Relaxed structures: Pbcn W2C(010) on P21/m ZrS3(001)

3 cells of W2C(010) on 4 of ZrS3(001), with [001] along [100]; the film is strained by +3.1% and −1.0% in the plane and −1.3% along its normal. The learned potential PET-MAD placed the film on the substrate, for up to three pairs of terminations. DFT then relaxed up to 6 Å on each side of the interface, with the rest of the substrate held and the rest of the film rigid, and the same atoms of each slab alone.

The strained slab of Pbcn W2C(010) alone (24 C and 48 W atoms), relaxed in r2SCAN+rVV10:
72
Lattice="0 5.1429 0 -14.5468 0 0 0 0 24" pbc="T T F"
C -14.329 1.849 6.6
C -9.48 1.85 6.6
C -4.631 1.85 6.6
W -13.376 0.143 6.895
W -8.527 0.144 6.895
W -3.679 0.144 6.895
W -10.432 3.557 6.896
W -5.583 3.557 6.896
W -0.734 3.557 6.896
C -11.904 4.422 8.166
C -7.055 4.422 8.166
C -2.206 4.422 8.166
W -10.653 0.966 8.277
W -5.805 0.966 8.277
W -0.956 0.966 8.277
W -13.154 2.735 8.275
W -8.305 2.735 8.275
W -3.456 2.735 8.275
W -13.129 0.147 9.731
W -8.28 0.147 9.731
W -3.431 0.147 9.731
C -11.904 1.851 9.741
C -7.055 1.851 9.741
C -2.206 1.851 9.741
W -10.679 3.554 9.731
W -5.83 3.554 9.731
W -0.981 3.554 9.731
W -10.709 0.979 11.241
W -5.86 0.979 11.241
W -1.011 0.979 11.241
W -13.098 2.722 11.241
W -8.249 2.722 11.241
W -3.4 2.722 11.241
C -14.328 4.422 11.269
C -9.479 4.422 11.269
C -4.63 4.422 11.269
C -14.328 1.851 12.718
C -9.479 1.851 12.718
C -4.631 1.851 12.718
W -13.079 0.142 12.753
W -8.23 0.142 12.753
W -3.381 0.142 12.753
W -10.73 3.559 12.752
W -5.881 3.559 12.752
W -1.032 3.559 12.752
W -10.663 0.995 14.243
W -5.814 0.995 14.243
W -0.965 0.995 14.243
W -13.145 2.708 14.242
W -8.296 2.708 14.242
W -3.447 2.708 14.242
C -11.905 4.424 14.256
C -7.056 4.424 14.256
C -2.207 4.424 14.256
W -13.129 0.149 15.747
W -8.28 0.149 15.747
W -3.431 0.149 15.747
W -10.676 3.547 15.742
W -5.827 3.547 15.742
W -0.978 3.547 15.742
C -11.906 1.851 15.763
C -7.057 1.851 15.763
C -2.208 1.851 15.763
W -10.484 0.958 17.058
W -5.635 0.958 17.058
W -0.786 0.958 17.058
W -13.329 2.737 17.059
W -8.48 2.737 17.059
W -3.631 2.737 17.059
C -14.33 4.422 17.349
C -9.481 4.422 17.349
C -4.632 4.422 17.349

The interface (24 C, 72 S, 48 W and 24 Zr atoms), relaxed in r2SCAN+rVV10:
168
Lattice="0 5.1429 0 -14.5468 0 0 0 0 50.4" pbc="T T F"
S -13.644 1.978 6.948
S -10.007 1.978 6.948
S -6.37 1.978 6.948
S -2.734 1.978 6.948
S -13.637 5.057 6.942
S -10 5.057 6.942
S -6.364 5.057 6.942
S -2.727 5.057 6.942
Zr -11.821 0.947 8.517
Zr -8.184 0.947 8.517
Zr -4.548 0.947 8.517
Zr -0.911 0.947 8.517
S -11.819 3.519 9.43
S -8.183 3.519 9.43
S -4.546 3.519 9.43
S -0.909 3.519 9.43
S -13.639 0.942 10.382
S -10.002 0.942 10.382
S -6.365 0.942 10.382
S -2.728 0.942 10.382
Zr -13.638 3.515 11.293
Zr -10.001 3.515 11.293
Zr -6.364 3.515 11.293
Zr -2.728 3.515 11.293
S -11.819 2.474 12.853
S -8.183 2.474 12.853
S -4.546 2.474 12.853
S -0.909 2.474 12.853
S -11.819 4.537 12.873
S -8.183 4.537 12.873
S -4.546 4.537 12.873
S -0.909 4.537 12.873
S -13.638 1.086 15.892
S -10.001 1.086 15.892
S -6.364 1.086 15.892
S -2.728 1.086 15.892
S -13.638 3.149 15.912
S -10.001 3.149 15.912
S -6.364 3.149 15.912
S -2.728 3.149 15.912
Zr -11.819 2.108 17.472
Zr -8.183 2.108 17.472
Zr -4.546 2.108 17.472
Zr -0.909 2.108 17.472
S -11.819 4.681 18.369
S -8.183 4.681 18.369
S -4.546 4.681 18.369
S -0.909 4.681 18.369
S -13.638 2.108 19.342
S -10.001 2.108 19.342
S -6.364 2.108 19.342
S -2.728 2.108 19.342
Zr -13.638 4.681 20.239
Zr -10.001 4.681 20.239
Zr -6.364 4.681 20.239
Zr -2.728 4.681 20.239
S -11.819 0.56 21.819
S -8.183 0.56 21.819
S -4.546 0.56 21.819
S -0.909 0.56 21.819
S -11.819 3.64 21.799
S -8.183 3.64 21.799
S -4.546 3.64 21.799
S -0.909 3.64 21.799
S -13.638 2.251 24.839
S -10.001 2.251 24.839
S -6.364 2.251 24.839
S -2.728 2.251 24.839
S -13.638 4.315 24.859
S -10.001 4.315 24.859
S -6.364 4.315 24.859
S -2.728 4.315 24.859
Zr -11.819 3.274 26.419
Zr -8.183 3.274 26.419
Zr -4.546 3.274 26.419
Zr -0.909 3.274 26.419
S -0.957 0.685 27.228
S -11.775 0.686 27.334
S -4.535 0.718 27.33
S -8.076 0.691 27.364
S -2.744 3.264 28.238
S -13.598 3.214 28.269
S -10 3.261 28.338
S -6.332 3.296 28.347
Zr -13.761 0.562 29.091
Zr -9.88 0.646 29.203
Zr -2.689 0.673 29.215
Zr -6.18 0.692 29.291
S -0.848 1.862 30.439
S -11.865 1.264 30.617
S -7.987 1.812 30.583
S -1.042 4.445 30.564
S -4.355 1.931 30.786
S -4.444 4.539 30.925
S -8.967 4.46 31.282
S -13.144 4.017 31.866
W -7.953 0.878 32.892
W -3.218 0.963 32.917
C -6.69 2.494 32.922
C -1.926 2.481 32.862
W -12.648 0.876 32.978
C -11.363 2.43 32.966
W -0.647 4.019 33.029
W -5.441 4.041 33.057
W -10.208 3.998 33.17
W -5.414 1.586 34.342
W -0.601 1.609 34.331
W -12.837 3.346 34.304
C -6.715 5.065 34.299
C -1.914 5.079 34.267
W -10.167 1.548 34.407
W -7.924 3.347 34.422
W -3.159 3.374 34.362
C -11.529 5.041 34.378
W -12.683 0.792 35.938
W -7.821 0.75 35.925
W -3.007 0.775 35.88
C -13.968 2.5 35.863
C -9.08 2.477 35.941
C -4.27 2.49 35.902
W -5.512 4.226 35.92
W -0.706 4.218 35.886
W -10.376 4.186 35.966
W -0.675 1.634 37.344
C -13.964 5.061 37.339
W -10.336 1.628 37.403
W -5.487 1.636 37.39
W -12.707 3.334 37.362
W -7.846 3.334 37.393
W -3.019 3.343 37.387
C -9.086 5.054 37.367
C -4.244 5.071 37.36
W -12.784 0.77 38.899
W -7.935 0.77 38.899
W -3.086 0.77 38.899
C -11.526 2.49 38.911
C -6.677 2.49 38.911
C -1.828 2.49 38.911
W -10.266 4.209 38.902
W -5.417 4.209 38.902
W -0.568 4.209 38.902
W -10.265 1.643 40.355
W -5.417 1.643 40.355
W -0.568 1.643 40.355
W -12.787 3.337 40.355
W -7.938 3.337 40.355
W -3.089 3.337 40.355
C -11.526 5.061 40.361
C -6.677 5.061 40.361
C -1.828 5.061 40.361
W -12.638 0.806 41.939
W -7.789 0.806 41.939
W -2.94 0.806 41.939
C -13.952 2.488 41.929
C -9.103 2.488 41.929
C -4.254 2.488 41.929
W -10.416 4.171 41.941
W -5.567 4.171 41.941
W -0.718 4.171 41.941
W -10.398 1.462 43.131
W -5.55 1.462 43.131
W -0.701 1.462 43.131
W -12.663 3.519 43.132
W -7.814 3.519 43.132
W -2.965 3.519 43.132
C -13.951 5.064 43.462
C -9.102 5.064 43.462
C -4.253 5.064 43.462

The strained slab of Pbcn W2C(010) alone (24 C and 48 W atoms), relaxed in r2SCAN+rVV10:
72
Lattice="0 5.1429 0 -14.5468 0 0 0 0 24" pbc="T T F"
C -11.274 2.54 6.673
C -6.426 2.54 6.672
C -1.577 2.54 6.672
W -12.569 0.995 7.007
W -7.72 0.995 7.007
W -2.871 0.995 7.007
W -9.979 4.084 7.007
W -5.13 4.084 7.007
W -0.282 4.084 7.007
W -9.968 1.655 8.175
W -5.119 1.655 8.175
W -0.27 1.655 8.175
W -12.581 3.425 8.175
W -7.732 3.425 8.175
W -2.883 3.425 8.175
C -11.274 5.111 8.185
C -6.425 5.111 8.185
C -1.576 5.111 8.185
C -13.699 2.54 9.74
C -8.85 2.54 9.74
C -4.001 2.54 9.74
W -12.414 0.814 9.786
W -7.565 0.814 9.786
W -2.716 0.814 9.786
W -10.135 4.266 9.786
W -5.286 4.266 9.786
W -0.437 4.266 9.786
W -10.09 1.698 11.246
W -5.241 1.698 11.246
W -0.392 1.698 11.246
W -12.458 3.381 11.246
W -7.609 3.381 11.246
W -2.761 3.381 11.246
C -13.699 5.111 11.215
C -8.85 5.111 11.215
C -4.001 5.111 11.215
W -12.532 0.82 12.763
W -7.684 0.82 12.763
W -2.834 0.82 12.763
C -11.274 2.54 12.775
C -6.425 2.54 12.775
C -1.577 2.54 12.775
W -10.014 4.259 12.766
W -5.165 4.259 12.766
W -0.317 4.259 12.766
W -10.014 1.692 14.219
W -5.165 1.692 14.219
W -0.316 1.692 14.219
W -12.536 3.386 14.218
W -7.687 3.386 14.218
W -2.838 3.386 14.218
C -11.274 5.111 14.225
C -6.426 5.111 14.225
C -1.577 5.111 14.225
W -12.386 0.855 15.803
W -7.537 0.855 15.803
W -2.689 0.855 15.803
C -13.701 2.538 15.793
C -8.852 2.538 15.793
C -4.003 2.538 15.793
W -10.165 4.221 15.805
W -5.316 4.221 15.805
W -0.467 4.221 15.805
W -10.147 1.511 16.995
W -5.298 1.511 16.995
W -0.449 1.511 16.995
W -12.412 3.568 16.996
W -7.563 3.568 16.996
W -2.714 3.568 16.996
C -13.7 5.114 17.326
C -8.851 5.114 17.326
C -4.002 5.114 17.326
